Relaxed point defects in FHgBaSSeK (Pmmn)

Each is one defect in a periodic cell, named by the atoms that it adds and removes. Nearby atoms may have rearranged, and its site needn't be the most stable one. Unless it was free, the lattice is the bulk crystal's, which may come from another functional.

One F vacancy (Ba10F9Hg10K10S10Se10, charge +1), loosely relaxed in r2SCAN+rVV10:
59
Lattice="8.5688 -4.3576 0 4.2844 8.7151 0 -4.2844 0 16.3858" pbc="T T T"
F 4.312 -0.024 0.004
F 8.538 4.385 0.006
F 8.594 0.013 0.077
F 4.257 4.345 0.076
Ba 4.282 -2.176 1.482
Ba 4.27 2.144 1.491
Ba 8.578 2.216 1.494
Ba 8.569 -2.093 1.635
Ba 4.278 6.452 1.636
S 2.102 -0.009 2.838
S 10.747 4.371 2.835
S 6.415 0.024 2.88
S 6.433 4.337 2.877
S 2.14 4.358 2.9
Hg -0.004 -0.002 4.419
Hg 4.256 -0.007 4.386
Hg 8.548 0.064 4.424
Hg 4.303 4.293 4.425
Hg 8.59 4.372 4.384
Se 4.288 -2.178 5.997
Se 0.001 2.191 5.997
Se 4.27 2.154 6.036
Se 8.578 2.208 6.025
Se 4.277 6.521 6.005
K 2.126 -0.015 7.006
K 6.423 0 6.986
K 2.139 4.36 6.998
K 6.426 4.363 7
K 10.727 4.368 7.01
K 4.286 -2.187 9.361
K -0.008 2.165 9.402
K 4.285 2.194 9.415
K 8.562 2.189 9.368
K 4.28 6.532 9.432
Se -2.153 0.002 10.399
Se 2.156 0.005 10.368
Se 6.423 0.001 10.357
Se 2.118 4.35 10.368
Se 6.435 4.355 10.396
Hg 2.199 -2.147 11.971
Hg 6.394 -2.142 11.981
Hg 6.452 2.144 11.985
Hg 2.138 2.178 12.003
Hg 2.082 6.502 11.973
S -0.006 2.194 13.504
S 4.283 2.162 13.505
S 4.283 6.536 13.467
S 4.291 -2.223 13.555
S -0.012 6.582 13.556
Ba -2.022 -0.003 14.746
Ba 6.301 4.36 14.747
Ba 2.191 -0.017 14.885
Ba 6.424 0.001 14.908
Ba 2.09 4.376 14.885
F 2.24 -2.27 16.347
F -2.238 2.079 16.346
F 2.141 2.18 16.336
F 6.517 2.277 16.346
F 2.038 6.63 16.347
